Relaxed point defects in CdIn4As4Se (Pmn21)

Each is one defect in a periodic cell, named by the atoms that it adds and removes. Nearby atoms may have rearranged, and its site needn't be the most stable one. Unless it was free, the lattice is the bulk crystal's, which may come from another functional.

One Se vacancy (As32Cd8In32Se7, charge -2), relaxed in r2SCAN:
79
Lattice="-8.6348 0 6.1161 8.6348 0 6.1161 0 21.6296 0" pbc="T T T"
Cd -0.021 1.115 0.134
In 0.056 18.362 0.135
As -2.127 14.122 1.518
Se -2.266 1.089 1.606
As 2.223 18.494 1.62
As -2.021 18.628 1.747
Se 2.028 0.871 1.854
In 2.141 7.533 2.999
In -2.171 7.555 2.988
In -2.132 11.929 3.009
In 2.182 11.911 3.003
In 2.227 16.264 3.029
In 2.065 3.236 3.087
In -2.202 3.282 3.093
In -2.074 16.324 3.054
Cd -1.792 20.789 3.562
Cd 1.681 20.13 3.723
As -4.327 7.548 4.543
As -0.019 7.546 4.541
As 4.301 7.57 4.54
As 0.027 11.902 4.548
As -4.408 3.121 4.568
As -0.066 3.15 4.612
As 4.262 3.188 4.558
As -4.289 11.906 4.552
As 4.337 11.928 4.557
As 0.083 16.199 4.57
As -4.259 16.273 4.594
As 4.439 16.343 4.553
Se 4.287 20.5 4.674
Se -4.342 20.57 4.679
Cd -0.442 0.629 5.551
In 0.363 18.597 5.776
In -4.369 5.325 6.019
In -0.04 5.342 6.04
In 4.273 5.364 6.031
In 0.003 9.724 6.047
In 4.383 14.147 6.045
In -4.309 9.726 6.064
In 4.314 9.744 6.065
In -8.603 14.105 6.096
In -4.25 14.091 6.078
In 0.046 14.073 6.089
Cd 4.181 1.092 6.174
In -4.233 18.408 6.222
Cd -4.492 1.071 6.296
In 4.465 18.403 6.313
As -1.889 18.494 7.443
Se 1.875 1.03 7.551
As -6.511 5.359 7.586
As -2.205 5.371 7.581
As 2.119 5.372 7.586
As 6.428 5.389 7.581
As -6.471 9.72 7.603
As -2.149 9.737 7.605
As 2.155 9.722 7.607
As 6.481 9.747 7.598
As -6.415 14.079 7.61
As -2.105 14.089 7.638
As 2.22 14.093 7.615
Se -2.202 1.077 7.695
As 2.223 18.387 7.679
In -2.053 16.367 9.05
In 2.089 3.192 9.117
In -2.181 7.543 9.102
In 2.148 7.535 9.118
In -2.133 11.914 9.14
In 2.194 11.915 9.115
In -2.193 3.253 9.196
In 2.215 16.259 9.182
Cd -2.178 20.456 9.18
Cd 2.143 20.527 9.182
As -0.026 3.168 10.696
As -0.021 7.555 10.653
As 0.034 11.923 10.671
As 0.037 16.279 10.699
Se -0.015 20.542 10.817
In -0.033 5.358 12.162
In 0.007 9.735 12.172

One Se vacancy (As32Cd8In32Se7, charge -1, atomic moments summing to 0.5 μB), relaxed in r2SCAN:
79
Lattice="-8.6348 0 6.1161 8.6348 0 6.1161 0 21.6296 0" pbc="T T T"
Cd -0.02 1.12 0.118
In 0.054 18.352 0.114
As -2.128 14.116 1.516
As 2.186 18.511 1.646
Se -2.221 1.053 1.66
As -2.037 18.589 1.704
Se 2.045 0.893 1.826
In 2.138 7.534 3.004
In -2.172 7.555 2.999
In -2.132 11.922 3.01
In 2.183 11.905 3.009
In -2.097 16.308 3.045
In 2.227 16.265 3.028
In 2.086 3.244 3.095
In -2.212 3.289 3.099
Cd -1.748 20.678 3.502
Cd 1.632 20.281 3.641
As -0.02 7.528 4.547
As -4.332 7.551 4.544
As 4.301 7.564 4.54
As -4.292 11.908 4.549
As -4.41 3.13 4.572
As -0.063 3.133 4.598
As 4.284 3.169 4.563
As 0.025 11.909 4.55
As 4.341 11.921 4.554
As 0.07 16.229 4.555
As -4.286 16.289 4.581
As 4.431 16.325 4.553
Se 4.229 20.512 4.665
Se -4.264 20.561 4.681
Cd -0.254 0.656 5.648
In 0.234 18.573 5.858
In -4.375 5.337 6.023
In 4.285 5.36 6.026
In 0.002 9.719 6.049
In 4.38 14.13 6.046
In -0.04 5.328 6.06
In -4.316 9.729 6.067
In 4.319 9.739 6.068
In -8.601 14.103 6.095
In -4.273 14.096 6.064
In 0.043 14.085 6.09
Cd 4.229 1.088 6.199
In -4.269 18.399 6.235
Cd -4.461 1.082 6.28
In 4.443 18.399 6.273
As -1.96 18.485 7.501
Se 1.928 1.034 7.58
As -6.512 5.358 7.595
As -2.211 5.373 7.579
As 2.13 5.376 7.581
As 6.43 5.387 7.589
As -6.477 9.72 7.606
As -2.152 9.734 7.601
As 2.157 9.726 7.602
As 6.483 9.741 7.601
As -6.422 14.082 7.617
As -2.119 14.088 7.618
As 2.218 14.09 7.607
As 2.206 18.424 7.646
Se -2.16 1.055 7.663
In 2.084 3.226 9.133
In -2.18 7.546 9.107
In 2.145 7.542 9.117
In -2.134 11.912 9.131
In 2.189 11.912 9.117
In -2.061 16.327 9.064
In 2.198 16.265 9.143
In -2.184 3.256 9.178
Cd -2.195 20.478 9.203
Cd 2.181 20.529 9.202
As -0.035 3.173 10.697
As -0.02 7.553 10.655
As 0.029 11.927 10.668
As 0.041 16.275 10.688
Se -0.005 20.54 10.811
In -0.035 5.364 12.169
In 0.005 9.736 12.17

One As vacancy (As31Cd8In32Se8, charge +3), relaxed in r2SCAN:
79
Lattice="-8.6348 0 6.1161 8.6348 0 6.1161 0 21.6296 0" pbc="T T T"
In 0.002 18.256 0.026
Cd 0 1.099 0.053
Se -2.147 1.06 1.677
Se 2.146 1.062 1.678
In -2.694 3.35 2.741
In 2.698 3.349 2.742
In -2.199 7.661 3.032
In 2.205 7.663 3.03
In -2.16 11.929 3.021
In 2.164 11.931 3.022
In -2.161 16.195 3.004
In 2.162 16.195 3.004
Cd -2.217 20.377 3.134
Cd 2.216 20.377 3.136
As 0.003 7.641 4.505
As -4.316 11.916 4.533
As 0.001 11.934 4.526
As 4.319 11.916 4.534
As -4.318 16.194 4.519
As 0 16.169 4.51
As 4.319 16.194 4.52
As -4.326 7.662 4.553
As 4.331 7.662 4.551
As -4.379 3.223 4.669
As 4.384 3.224 4.667
Se -4.336 20.473 4.711
Se -0.001 20.49 4.652
Se 4.334 20.472 4.713
In -4.321 5.509 6.003
In 4.324 5.509 6.001
Cd -4.342 1.026 6.14
Cd 4.345 1.028 6.137
In -4.316 9.823 6.106
In 0.001 9.83 6.072
In 4.32 9.822 6.106
In -4.314 14.061 6.071
In 0 14.059 6.096
In 4.315 14.061 6.072
In 0.002 18.204 6.133
In -4.315 18.217 6.177
In 4.316 18.216 6.178
In 0.004 5.894 6.391
Cd -0.002 0.497 6.631
As -2.219 5.423 7.627
As 2.225 5.426 7.631
As -6.487 5.504 7.573
As 6.491 5.506 7.571
As -6.485 9.769 7.599
As -2.148 9.765 7.599
As 2.152 9.766 7.598
As 6.489 9.768 7.599
As -6.47 14.053 7.588
As -2.163 14.052 7.598
As 2.163 14.054 7.598
As 6.47 14.052 7.588
As -6.483 18.365 7.629
As -2.143 18.371 7.624
As 2.146 18.371 7.626
As 6.486 18.365 7.628
Se -2.231 1.092 7.807
Se 2.229 1.095 7.802
In -2.155 7.648 9.146
In 2.163 7.652 9.147
In -2.152 11.924 9.145
In 2.155 11.926 9.144
In -2.152 16.202 9.126
In 2.151 16.203 9.127
In -2.098 3.335 9.234
In 2.104 3.335 9.236
Cd -2.159 20.387 9.257
Cd 2.16 20.393 9.251
As -0.001 16.193 10.646
As 0.002 3.206 10.749
As 0.004 7.6 10.665
As 0.001 11.913 10.659
Se 0.001 20.525 10.821
In 0.004 5.423 12.125
In 0.002 9.78 12.185
In 0 14.06 12.201

One As vacancy (As31Cd8In32Se8, charge -3), relaxed in r2SCAN:
79
Lattice="-8.6348 0 6.1161 8.6348 0 6.1161 0 21.6296 0" pbc="T T T"
Cd 0.001 1.165 0.022
In -0.001 18.224 0.034
In 0.003 9.805 0.078
In 0.001 13.988 0.077
Se -2.158 1.098 1.639
Se 2.156 1.098 1.641
As -2.128 9.893 1.66
As 2.129 9.895 1.665
As -2.127 13.891 1.663
As 2.126 13.891 1.668
In -2.154 7.644 3.019
In 2.154 7.642 3.02
In -2.158 16.15 3.005
In 2.156 16.155 3.006
In -2.154 3.374 3.072
In 2.154 3.375 3.073
Cd -2.151 20.436 3.091
Cd 2.149 20.435 3.092
In -1.868 11.892 3.673
In 1.875 11.896 3.675
As -0.001 7.551 4.534
As 4.352 7.678 4.55
As -4.419 11.897 4.539
As 4.417 11.898 4.548
As -4.351 16.113 4.543
As 4.35 16.111 4.54
As -0.002 16.25 4.516
As -4.306 3.262 4.585
As 0 3.25 4.58
As 4.307 3.262 4.583
As -4.352 7.676 4.552
Se -4.305 20.525 4.709
Se -0.002 20.539 4.706
Se 4.304 20.526 4.708
In 0.007 10.089 5.469
In 0.005 13.719 5.477
In -4.313 5.491 6.027
In 4.315 5.492 6.023
In -0.001 5.445 6.072
In -4.311 18.219 6.116
In 4.315 18.217 6.113
Cd -4.308 1.166 6.163
Cd 0.001 1.163 6.155
Cd 4.307 1.166 6.162
In -4.376 9.836 6.184
In 4.372 9.833 6.192
In -4.376 13.955 6.188
In 4.372 13.96 6.196
In 0 18.261 6.162
As -2.028 9.788 7.433
As 2.021 9.784 7.444
As -2.03 13.997 7.44
As 2.022 14.001 7.45
As -6.461 5.462 7.581
As -2.165 5.478 7.604
As 2.165 5.478 7.6
As 6.459 5.463 7.583
As 2.168 18.335 7.649
As -6.459 18.355 7.626
As 6.458 18.353 7.629
As -2.166 18.335 7.654
Se -2.155 1.098 7.779
Se 2.154 1.097 7.779
In -2.133 7.72 9.091
In 2.135 7.714 9.094
In -2.117 11.891 9.059
In 2.111 11.892 9.062
In -2.134 16.077 9.082
In 2.136 16.083 9.084
In -2.168 3.383 9.199
In 2.17 3.384 9.198
Cd -2.171 20.426 9.218
Cd 2.172 20.424 9.217
As 0.001 3.276 10.695
As 0 7.666 10.685
As -0.004 11.896 10.671
As 0 16.125 10.676
Se 0 20.512 10.82
In -0.001 5.485 12.172

One As vacancy (As31Cd8In32Se8, charge +1), relaxed in r2SCAN:
79
Lattice="-8.6348 0 6.1161 8.6348 0 6.1161 0 21.6296 0" pbc="T T T"
Cd -0.062 1.186 0.122
In -0.001 18.303 0.054
As 2.067 5.503 1.478
As 2.165 18.417 1.546
As -2.15 18.429 1.554
Se 2.158 1.098 1.684
Se -2.05 1.326 1.892
In 2.651 3.384 2.818
In -2.177 7.637 2.965
In -2.169 11.912 3.004
In 2.145 11.899 3
In -2.162 16.233 3.015
In 2.162 16.219 3.006
In 2.136 7.635 3.081
Cd -2.171 20.556 3.077
Cd 2.261 20.461 3.174
In -1.866 3.628 3.508
As -4.386 7.561 4.456
As -0.056 7.553 4.536
As 4.34 7.555 4.537
As -4.329 11.892 4.531
As -0.012 11.872 4.53
As 4.302 11.905 4.525
As -4.321 16.207 4.543
As 0.002 16.18 4.531
As 4.317 16.218 4.542
As -4.297 3.295 4.574
As 4.438 3.233 4.658
Se -4.295 20.528 4.723
Se 0.021 20.503 4.678
Se 4.37 20.575 4.799
In -0.255 5.143 5.684
In 8.528 5.4 6.041
In -4.363 9.71 6.02
In 4.3 9.742 6.036
Cd -4.363 1.179 6.088
In 4.264 5.434 6.126
In -4.387 5.454 6.059
In -0.031 9.715 6.07
In -4.323 14.043 6.073
In -0.004 14.022 6.074
In 4.312 14.053 6.072
In 0.004 18.23 6.163
In -4.313 18.275 6.173
In 4.329 18.278 6.185
Cd 4.482 1.169 6.299
Cd 0.015 0.604 6.601
As 1.938 5.345 7.388
As -2.187 5.412 7.531
As 6.443 5.417 7.648
As -6.492 9.731 7.59
As -2.205 9.726 7.568
As 2.14 9.719 7.569
As 6.453 9.776 7.563
As 2.154 14.046 7.601
As -6.485 14.057 7.594
As -2.164 14.052 7.601
As 6.47 14.073 7.6
As -2.15 18.4 7.653
As 2.155 18.397 7.655
Se -2.233 1.111 7.782
Se 2.251 1.095 7.811
In 2.073 7.511 9.016
In -2.147 7.574 9.086
In -2.176 11.884 9.114
In 2.153 11.878 9.117
In -2.154 16.213 9.132
In 2.154 16.208 9.131
In -2.065 3.392 9.2
In 2.193 3.418 9.166
Cd -2.161 20.449 9.275
Cd 2.173 20.436 9.293
As -0.017 7.562 10.644
As -0.011 11.89 10.638
As 0.059 3.219 10.703
As 0.001 16.22 10.667
Se -0.001 20.577 10.862
In -0.011 9.736 12.172
In -0.01 14.047 12.183

One As vacancy (As31Cd8In32Se8, charge -1), relaxed in r2SCAN:
79
Lattice="-8.6348 0 6.1161 8.6348 0 6.1161 0 21.6296 0" pbc="T T T"
In 0.052 5.351 0.047
In -0.035 18.345 0.025
Cd -0.069 1.205 0.164
As -2.102 9.655 1.505
As 2.119 18.462 1.53
Se -2.3 1.044 1.634
As -1.975 5.152 1.763
Se 1.933 1.371 1.968
In -2.06 7.468 3.043
In 2.271 7.584 3.023
In -2.119 11.844 3.004
In 2.193 11.891 3.001
In -2.175 16.217 2.983
In 2.135 16.26 2.991
Cd -2.278 20.469 3.13
Cd 2.057 20.575 3.109
In -1.953 2.923 3.557
In 1.983 3.729 3.582
As 0.11 7.566 4.548
As -4.28 11.892 4.539
As 0.038 11.874 4.548
As 4.349 11.863 4.549
As -4.335 16.241 4.532
As -0.022 16.238 4.535
As 4.298 16.206 4.525
As -4.41 3.153 4.585
As 4.389 3.269 4.59
As 4.469 7.44 4.561
As -4.25 7.517 4.564
Se -0.105 20.595 4.699
Se 4.26 20.561 4.682
Se -4.469 20.658 4.724
Cd -0.452 1.535 5.657
In 0.39 5.176 5.733
In 4.409 9.647 6.031
In -4.248 9.703 6.046
In -4.234 5.309 6.078
In 0.069 9.701 6.093
In 4.326 14.041 6.066
In -4.311 14.066 6.063
In 0.007 14.058 6.055
In 4.274 18.319 6.12
In -4.378 18.379 6.109
In -0.048 18.354 6.144
Cd 4.17 1.198 6.173
In 4.545 5.299 6.248
Cd -4.593 1.272 6.387
As -1.898 5.3 7.378
Se 1.822 1.209 7.496
As -6.386 5.418 7.641
As 2.269 5.408 7.609
As -6.401 9.735 7.591
As -2.102 9.69 7.605
As 2.245 9.692 7.6
As -2.15 14.043 7.602
As 6.49 14.025 7.6
As -6.472 14.072 7.6
As 2.164 14.061 7.603
As -2.215 18.437 7.629
As 2.122 18.45 7.63
As 6.425 18.399 7.629
Se -2.25 1.113 7.704
In -2.041 7.443 9.039
In -2.127 11.863 9.127
In 2.202 11.87 9.108
In -2.182 16.242 9.092
In 2.141 16.255 9.106
Cd 2.062 20.638 9.109
In -2.124 3.342 9.156
In 2.11 3.297 9.169
In 2.214 7.537 9.165
Cd -2.185 20.532 9.227
As -0.023 16.237 10.643
As -0.009 3.219 10.715
As 0.045 7.503 10.69
As 0.04 11.87 10.656
Se -0.029 20.606 10.831
In 0.048 9.689 12.189
In 0.01 14.055 12.165

One As vacancy (As31Cd8In32Se8, charge -2, atomic moments summing to 0.5 μB), relaxed in r2SCAN:
79
Lattice="-8.6348 0 6.1161 8.6348 0 6.1161 0 21.6296 0" pbc="T T T"
In 0.051 5.347 0.071
Cd -0.054 1.208 0.156
As 2.128 18.441 1.52
As 2.201 5.314 1.62
Se -2.242 1.116 1.695
As -2.02 5.19 1.737
Se 2.021 1.274 1.865
In -2.085 7.481 3.046
In 2.238 7.534 3.028
In -2.123 11.846 3.001
In 2.185 11.87 3.001
In -2.171 16.227 2.982
In 2.138 16.247 2.983
Cd -2.241 20.505 3.113
Cd 2.085 20.555 3.103
In -1.907 3.081 3.643
In 1.901 3.499 3.682
As 0.078 7.595 4.549
As -4.281 11.886 4.544
As 0.031 11.883 4.549
As 4.342 11.868 4.549
As -4.33 16.234 4.531
As -0.018 16.236 4.532
As 4.298 16.214 4.526
As -4.409 3.196 4.575
As 4.399 3.252 4.581
As -4.277 7.502 4.577
As 4.426 7.454 4.579
Se -4.436 20.63 4.701
Se -0.072 20.585 4.693
Se 4.287 20.574 4.683
Cd -0.252 1.593 5.551
In 0.209 5.15 5.668
In 4.378 9.653 6.04
In -4.305 5.307 6.137
In -4.261 9.689 6.051
In 0.056 9.709 6.095
In 4.321 14.045 6.064
In -4.305 14.059 6.063
In 0.008 14.061 6.052
In 4.28 18.335 6.117
In -4.363 18.372 6.11
In -0.039 18.358 6.132
In 8.602 18.352 6.134
Cd 4.253 1.219 6.209
In 4.488 5.291 6.235
Cd -4.505 1.263 6.323
As -1.971 5.347 7.427
Se 1.897 1.2 7.523
As 2.174 5.41 7.545
Se -2.145 1.145 7.63
As -6.411 9.71 7.599
As -2.114 9.687 7.617
As 2.224 9.693 7.615
As 6.513 9.667 7.614
As -2.147 14.047 7.607
As 6.486 14.033 7.599
As -6.471 14.055 7.599
As 2.163 14.059 7.607
As -2.203 18.444 7.63
As 6.432 18.411 7.628
As 2.126 18.452 7.632
In -2.078 7.448 9.086
In -2.133 11.859 9.126
In 2.197 11.868 9.117
In -2.179 16.25 9.094
In 2.146 16.259 9.102
Cd 2.076 20.648 9.117
In -2.122 3.345 9.157
In 2.112 3.329 9.161
In 2.2 7.503 9.152
Cd -2.181 20.588 9.182
As -0.019 16.236 10.643
As -0.005 3.229 10.712
As 0.041 7.5 10.7
As 0.033 11.869 10.663
Se -0.035 20.601 10.818
In 0.043 9.68 12.194
In 0.008 14.055 12.167

One As vacancy (As31Cd8In32Se8, charge -4, atomic moments summing to 0.5 μB), relaxed in r2SCAN:
79
Lattice="-8.6348 0 6.1161 8.6348 0 6.1161 0 21.6296 0" pbc="T T T"
Cd 0 1.165 0.03
In 0 9.788 0.042
In -0.001 14.007 0.041
In -0.002 18.228 0.032
Se -2.16 1.098 1.645
Se 2.159 1.098 1.646
As -2.143 9.864 1.592
As 2.143 9.865 1.592
As -2.144 13.922 1.593
As 2.141 13.921 1.595
In -2.128 7.663 3.02
In 2.128 7.662 3.019
In -2.134 16.135 3.005
In 2.13 16.136 3.005
In -2.153 3.378 3.078
In 2.155 3.379 3.078
Cd -2.15 20.434 3.098
Cd 2.147 20.433 3.098
In -1.71 11.895 3.533
In 1.724 11.894 3.536
As -4.29 11.896 4.507
As 4.293 11.896 4.514
As -4.322 16.133 4.546
As 4.318 16.134 4.542
As -4.312 3.267 4.587
As 0.001 3.27 4.588
As 4.314 3.266 4.585
As -4.32 7.656 4.557
As -0.001 7.669 4.579
As 4.319 7.656 4.553
As -0.003 16.125 4.56
Se -4.312 20.522 4.711
Se -0.002 20.532 4.712
Se 4.31 20.523 4.709
In 0.005 10.25 5.61
In 0.004 13.557 5.617
In -4.309 5.492 6.046
In 0.001 5.503 6.042
In 4.311 5.492 6.043
Cd 0.002 1.167 6.144
In -4.308 18.214 6.139
In 0 18.207 6.127
In 4.309 18.215 6.136
Cd -4.31 1.165 6.155
Cd 4.31 1.165 6.154
In -4.342 9.841 6.159
In 4.342 9.836 6.163
In -4.344 13.951 6.159
In 4.341 13.957 6.163
As -2.053 9.779 7.496
As 2.049 9.778 7.501
As -2.056 14.003 7.501
As 2.05 14.004 7.507
As -6.469 5.463 7.59
As -2.154 5.473 7.604
As 2.155 5.473 7.602
As 6.468 5.462 7.591
As 2.152 18.338 7.649
As -6.469 18.354 7.636
As 6.466 18.354 7.637
As -2.151 18.337 7.651
Se -2.156 1.098 7.773
Se 2.156 1.098 7.774
In -2.162 7.704 9.113
In 2.164 7.702 9.113
In -2.175 11.891 9.115
In 2.174 11.891 9.12
In -2.163 16.091 9.1
In 2.163 16.094 9.1
In -2.162 3.384 9.195
In 2.165 3.384 9.195
Cd -2.166 20.424 9.211
Cd 2.166 20.423 9.212
As 0.001 3.268 10.698
As 0.001 7.636 10.666
As -0.003 11.897 10.659
As -0.001 16.155 10.655
Se -0.001 20.522 10.821
In -0.001 5.479 12.173

One Cd vacancy (As32Cd7In32Se8, charge -2), relaxed in r2SCAN:
79
Lattice="-8.6348 0 6.1161 8.6348 0 6.1161 0 21.6296 0" pbc="T T T"
Se -1.99 1.13 1.535
Se 1.985 1.132 1.532
As -2.147 18.452 1.527
As 2.148 18.452 1.527
In -2.158 7.522 3.004
In 2.159 7.522 3.005
In -2.158 11.891 3.001
In 2.158 11.891 3.001
In -2.159 16.275 2.988
In 2.158 16.275 2.989
In -2.173 3.232 3.067
In 2.178 3.231 3.067
Cd -2.184 20.629 3.055
Cd 2.185 20.631 3.053
As 0 7.556 4.549
As -4.316 11.895 4.547
As -0.001 11.895 4.547
As 4.315 11.895 4.547
As -4.314 16.245 4.54
As -0.001 16.235 4.536
As 4.313 16.245 4.54
As -4.327 3.198 4.569
As 0.002 3.226 4.568
As 4.333 3.197 4.569
As -4.31 7.542 4.557
As 4.31 7.542 4.558
Se 0 20.545 4.674
Se -4.323 20.57 4.694
Se 4.32 20.572 4.694
In -4.315 5.339 6.078
In 4.317 5.339 6.078
In 0.001 5.37 6.075
In -4.315 9.711 6.065
In 0 9.714 6.069
In 4.315 9.711 6.065
In -4.317 14.077 6.062
In 0 14.074 6.064
In 4.316 14.077 6.062
In 0.001 18.345 6.15
Cd -0.002 1.158 6.18
In -4.322 18.361 6.157
In 4.323 18.362 6.157
Cd -4.411 1.176 6.265
Cd 4.409 1.177 6.268
As -6.486 5.378 7.596
As -2.152 5.372 7.618
As 2.153 5.371 7.618
As 6.488 5.378 7.594
As -6.475 9.715 7.605
As -2.159 9.712 7.612
As 2.158 9.712 7.612
As 6.475 9.715 7.605
As -6.476 14.07 7.607
As -2.159 14.065 7.609
As 2.158 14.064 7.609
As 6.475 14.07 7.607
As -2.155 18.444 7.652
As 2.157 18.444 7.653
Se -2.171 1.093 7.758
Se 2.167 1.094 7.759
In -2.155 7.527 9.14
In 2.156 7.526 9.14
In -2.157 11.888 9.124
In 2.156 11.887 9.123
In -2.155 16.261 9.116
In 2.154 16.26 9.116
In -2.038 3.299 9.303
In 2.045 3.299 9.304
Cd -2.053 20.512 9.307
Cd 2.052 20.512 9.307
As 0 7.512 10.682
As -0.001 11.887 10.67
As -0.001 16.249 10.662
As 0.003 2.935 10.89
Se -0.001 20.699 10.944
In 0.002 5.243 12.128
In 0 9.69 12.179
In 0 14.079 12.179
In 0.001 18.423 12.213

One Cd vacancy (As32Cd7In32Se8, charge -1, atomic moments summing to 0.5 μB), loosely relaxed in r2SCAN:
79
Lattice="-8.6348 0 6.1161 8.6348 0 6.1161 0 21.6296 0" pbc="T T T"
In 0 5.409 0.052
Se -1.961 1.145 1.5
Se 1.959 1.145 1.499
In -2.16 7.558 3.031
In 2.158 7.558 3.031
In -2.158 11.903 3.015
In 2.154 11.902 3.015
In -2.162 16.271 2.981
In 2.161 16.27 2.981
Cd -2.159 20.621 3.024
Cd 2.163 20.622 3.022
In -2.15 3.211 3.06
In 2.156 3.212 3.059
As -4.317 16.229 4.53
As -0.001 16.224 4.521
As 4.315 16.229 4.53
As -4.257 3.173 4.636
As 0.003 3.222 4.577
As 4.263 3.172 4.635
As -4.311 7.562 4.573
As -0.001 7.558 4.57
As 4.309 7.562 4.574
As -4.317 11.893 4.552
As -0.003 11.892 4.555
As 4.312 11.893 4.553
Se 0 20.537 4.665
Se 4.306 20.55 4.669
Se -4.306 20.55 4.671
In -4.319 5.367 6.074
In 0 5.363 6.076
In 4.322 5.366 6.074
In -4.316 9.731 6.086
In -0.002 9.727 6.086
In 4.311 9.731 6.086
In -4.316 14.074 6.067
In -0.001 14.074 6.068
In 4.315 14.074 6.067
In -4.321 18.339 6.142
In 0.002 18.323 6.14
In 4.324 18.341 6.142
Cd 0.001 1.14 6.164
Cd -4.421 1.104 6.274
Cd 4.424 1.102 6.272
As -6.452 5.388 7.644
As -2.152 5.375 7.631
As 2.152 5.374 7.632
As 6.452 5.386 7.646
As -6.477 9.727 7.618
As -2.16 9.713 7.627
As 2.155 9.712 7.627
As 6.473 9.727 7.618
As -6.474 14.064 7.604
As -2.159 14.052 7.607
As 2.157 14.052 7.606
As 6.474 14.065 7.604
As -6.487 18.445 7.627
As -2.158 18.418 7.637
As 2.161 18.419 7.638
As 6.49 18.445 7.628
Se -2.167 1.036 7.759
Se 2.168 1.035 7.757
In -2.159 11.892 9.139
In 2.154 11.892 9.139
In -2.152 16.244 9.115
In 2.15 16.244 9.113
In -2.264 3.237 9.217
In 2.276 3.234 9.214
In -2.165 7.541 9.155
In 2.164 7.54 9.155
Cd -2.046 20.449 9.325
Cd 2.051 20.449 9.326
As 0.006 3.342 10.611
As -0.001 7.543 10.684
As -0.003 11.887 10.673
As 0 16.234 10.66
Se 0 20.699 10.944
In -0.002 9.72 12.204
In 0 14.076 12.187
In 0.002 18.41 12.204

One In vacancy (As32Cd8In31Se8, charge -3), loosely relaxed in r2SCAN:
79
Lattice="-8.6348 0 6.1161 8.6348 0 6.1161 0 21.6296 0" pbc="T T T"
Cd 0 1.216 0.047
In 0.001 18.237 0.026
As -2.158 18.36 1.532
As 2.159 18.359 1.532
Se -2.161 1.117 1.658
Se 2.16 1.117 1.657
In 2.173 7.749 2.964
In -2.17 7.75 2.967
In -2.17 11.718 2.965
In 2.173 11.716 2.963
In -2.161 16.132 2.982
In 2.161 16.132 2.984
In -2.16 3.428 3.075
In 2.161 3.427 3.076
Cd -2.159 20.467 3.097
Cd 2.159 20.467 3.097
As -4.322 7.642 4.531
As 0.002 7.602 4.525
As 4.324 7.644 4.53
As -4.321 11.835 4.53
As 4.323 11.834 4.528
As 0.002 11.875 4.522
As -4.312 16.158 4.543
As -0.001 16.167 4.534
As 4.311 16.158 4.544
As -4.309 3.291 4.592
As 0 3.281 4.581
As 4.31 3.29 4.592
Se -4.317 20.532 4.717
Se -0.001 20.532 4.716
Se 4.315 20.532 4.718
In -4.317 5.511 6.07
In 0.001 5.48 6.073
In 4.317 5.512 6.069
In -0.001 9.738 6.097
In -4.319 13.957 6.082
In 0 13.985 6.083
In 4.318 13.955 6.081
In -4.315 18.249 6.144
In 4.316 18.25 6.144
In 0 18.251 6.144
Cd -4.317 1.201 6.161
Cd 0 1.2 6.162
Cd 4.316 1.202 6.163
In -4.454 9.737 6.2
In 4.454 9.738 6.2
As -6.819 9.732 7.386
As 6.816 9.733 7.39
As -6.49 5.496 7.588
As -2.153 5.485 7.614
As 2.153 5.487 7.615
As 6.488 5.498 7.587
As -2.186 9.735 7.605
As 2.185 9.735 7.604
As -6.49 13.976 7.602
As -2.154 13.988 7.623
As 2.154 13.986 7.624
As 6.488 13.975 7.601
As -2.158 18.365 7.652
As 2.158 18.365 7.652
Se -2.159 1.113 7.777
Se 2.156 1.114 7.777
In -2.154 16.151 9.122
In 2.154 16.151 9.121
In -2.155 3.406 9.214
In 2.156 3.407 9.215
In -2.031 7.637 9.239
In 2.035 7.637 9.239
In -2.032 11.835 9.236
In 2.036 11.834 9.237
Cd -2.155 20.468 9.224
Cd 2.154 20.468 9.223
As 0 3.314 10.719
As -0.001 16.136 10.668
Se -0.001 20.535 10.843
As 0.002 7.931 10.884
As 0.001 11.549 10.881
In 0 5.608 12.102
In 0.001 13.86 12.118

One In vacancy (As32Cd8In31Se8, charge -2, atomic moments summing to 0.5 μB), relaxed in r2SCAN:
79
Lattice="-8.6348 0 6.1161 8.6348 0 6.1161 0 21.6296 0" pbc="T T T"
In 0.001 18.256 0.027
Cd 0.001 1.199 0.051
As -2.156 18.371 1.53
As 2.158 18.369 1.531
Se -2.161 1.107 1.653
Se 2.159 1.109 1.654
In 2.177 7.726 2.936
In 2.175 11.741 2.936
In -2.145 7.673 2.959
In -2.144 11.794 2.961
In -2.159 16.161 2.992
In 2.163 16.153 2.985
In -2.159 3.395 3.082
In 2.165 3.405 3.074
Cd -2.158 20.468 3.1
Cd 2.158 20.468 3.1
As -4.303 7.647 4.534
As 0.017 7.604 4.514
As 4.308 7.629 4.53
As -4.302 11.83 4.535
As 4.306 11.848 4.53
As 0.018 11.873 4.514
As -4.311 16.173 4.544
As 0.003 16.172 4.537
As 4.31 16.169 4.546
As -4.311 3.277 4.59
As 0.005 3.278 4.581
As 4.311 3.281 4.592
Se -4.317 20.533 4.711
Se -0.001 20.532 4.713
Se 4.315 20.532 4.711
In -4.316 5.488 6.064
In 0 5.472 6.073
In 4.313 5.491 6.072
In -0.005 9.737 6.095
In -4.316 13.979 6.077
In 0.001 13.995 6.086
In 4.312 13.976 6.084
In -4.317 18.264 6.147
In 0.001 18.262 6.148
In 4.319 18.263 6.146
Cd -4.316 1.189 6.163
Cd 0 1.192 6.162
Cd 4.317 1.19 6.161
In -4.41 9.736 6.212
In 4.388 9.737 6.168
As -6.764 9.734 7.378
As 6.694 9.735 7.426
As -6.494 5.479 7.581
As -2.157 5.479 7.615
As 2.152 5.481 7.624
As 6.499 5.459 7.577
As -2.162 9.735 7.632
As 2.158 9.735 7.636
As -6.492 13.993 7.595
As -2.157 13.99 7.628
As 2.152 13.988 7.637
As 6.497 14.012 7.589
As 2.161 18.372 7.65
As -2.159 18.372 7.65
Se -2.16 1.108 7.771
Se 2.158 1.107 7.77
In -2.157 16.166 9.12
In 2.156 16.169 9.122
In -2.155 3.388 9.211
In 2.155 3.385 9.212
In -2.055 7.621 9.245
In -2.057 11.846 9.248
Cd -2.154 20.469 9.225
Cd 2.154 20.468 9.225
In 2.06 7.626 9.255
In 2.061 11.841 9.258
As -0.001 3.281 10.711
As -0.001 16.169 10.661
Se -0.001 20.536 10.835
As -0.012 7.874 10.886
As -0.012 11.606 10.887
In 0.005 5.557 12.091
In 0.005 13.912 12.109
